Relaxed structures: ScCuSSe

In ScCuSSe, a fraction x of the Se atoms was replaced by Te. Every composition used one cell of 8 atoms with 2 of these sites, and the atoms and the lattice relaxed.

ScCuSSe (C2/m), relaxed in N12 (VASP):
{"group": "C2/m", "cell": {"a": 13.78, "b": 3.722, "c": 6.487, "beta": 115.59}, "sites": [["Cu", "4i", 0.0688, 0, 0.3974], ["S", "4i", 0.1361, 0.5, 0.3029], ["Sc", "4i", 0.2423, 0.5, 0.7276], ["Se", "4i", 0.125, 0, 0.8089]]}

ScCuSSe (C2/m), relaxed in HISS (our DFT code):
{"group": "C2/m", "cell": {"a": 14.158, "b": 3.785, "c": 6.618, "beta": 115.97}, "sites": [["Cu", "4i", 0.0589, 0, 0.3768], ["S", "4i", 0.1387, 0.5, 0.3124], ["Sc", "4i", 0.2479, 0.5, 0.7379], ["Se", "4i", 0.1304, 0, 0.8058]]}

Sc2Cu2S2TeSe (Cm), relaxed in PBEsol (our DFT code):
{"group": "Cm", "cell": {"a": 13.904, "b": 3.775, "c": 6.627, "beta": 113.18}, "sites": [["Cu", "2a", 0.076, 0, 0.421], ["Cu", "2a", 0.4328, 0.5, 0.6049], ["S", "2a", 0.1358, 0.5, 0.3143], ["S", "2a", 0.3594, 0, 0.6769], ["Sc", "2a", 0.2403, 0.5, 0.7227], ["Sc", "2a", 0.2503, 0, 0.2682], ["Se", "2a", 0.1229, 0, 0.8136], ["Te", "2a", 0.3825, 0.5, 0.1784]]}

Sc2Cu2S2TeSe (Cm), relaxed in r2SCAN (our DFT code):
{"group": "Cm", "cell": {"a": 14.094, "b": 3.822, "c": 6.738, "beta": 113.26}, "sites": [["Cu", "2a", 0.073, 0, 0.4178], ["Cu", "2a", 0.4362, 0.5, 0.61], ["S", "2a", 0.1368, 0.5, 0.3198], ["S", "2a", 0.3581, 0, 0.6705], ["Sc", "2a", 0.2418, 0.5, 0.7244], ["Sc", "2a", 0.2485, 0, 0.2653], ["Se", "2a", 0.1252, 0, 0.8111], ["Te", "2a", 0.3804, 0.5, 0.1811]]}

Sc2Cu2S2TeSe (Cm), relaxed in N12 (VASP):
{"group": "Cm", "cell": {"a": 13.947, "b": 3.758, "c": 6.625, "beta": 113.43}, "sites": [["Cu", "2a", 0.0768, 0, 0.4199], ["Cu", "2a", 0.4316, 0.5, 0.603], ["S", "2a", 0.1383, 0.5, 0.3132], ["S", "2a", 0.3571, 0, 0.6789], ["Sc", "2a", 0.2376, 0.5, 0.7193], ["Sc", "2a", 0.2532, 0, 0.2749], ["Se", "2a", 0.1232, 0, 0.8116], ["Te", "2a", 0.3822, 0.5, 0.1792]]}

Sc2Cu2S2TeSe (Cm), relaxed in HISS (our DFT code):
{"group": "Cm", "cell": {"a": 14.324, "b": 3.827, "c": 6.756, "beta": 113.82}, "sites": [["Cu", "2a", 0.0685, 0, 0.4064], ["Cu", "2a", 0.4423, 0.5, 0.6275], ["S", "2a", 0.1396, 0.5, 0.3195], ["S", "2a", 0.3538, 0, 0.6675], ["Sc", "2a", 0.2429, 0.5, 0.725], ["Sc", "2a", 0.2469, 0, 0.2611], ["Se", "2a", 0.1292, 0, 0.8089], ["Te", "2a", 0.3768, 0.5, 0.1841]]}

ScCuSTe (C2/m), relaxed in PBEsol (our DFT code):
{"group": "C2/m", "cell": {"a": 14.052, "b": 3.803, "c": 6.743, "beta": 111.51}, "sites": [["Cu", "4i", 0.0754, 0, 0.4173], ["S", "4i", 0.1414, 0.5, 0.3279], ["Sc", "4i", 0.2447, 0.5, 0.7211], ["Te", "4i", 0.1155, 0, 0.8252]]}

ScCuSTe (C2/m), relaxed in r2SCAN (our DFT code):
{"group": "C2/m", "cell": {"a": 14.228, "b": 3.864, "c": 6.868, "beta": 111.47}, "sites": [["Cu", "4i", 0.0721, 0, 0.4142], ["S", "4i", 0.1429, 0.5, 0.3347], ["Sc", "4i", 0.246, 0.5, 0.7227], ["Te", "4i", 0.1177, 0, 0.8222]]}

ScCuSTe (C2/m), relaxed in N12 (VASP):
{"group": "C2/m", "cell": {"a": 14.105, "b": 3.787, "c": 6.747, "beta": 111.98}, "sites": [["Cu", "4i", 0.0767, 0, 0.4176], ["S", "4i", 0.1436, 0.5, 0.3253], ["Sc", "4i", 0.2424, 0.5, 0.7164], ["Te", "4i", 0.1161, 0, 0.8233]]}
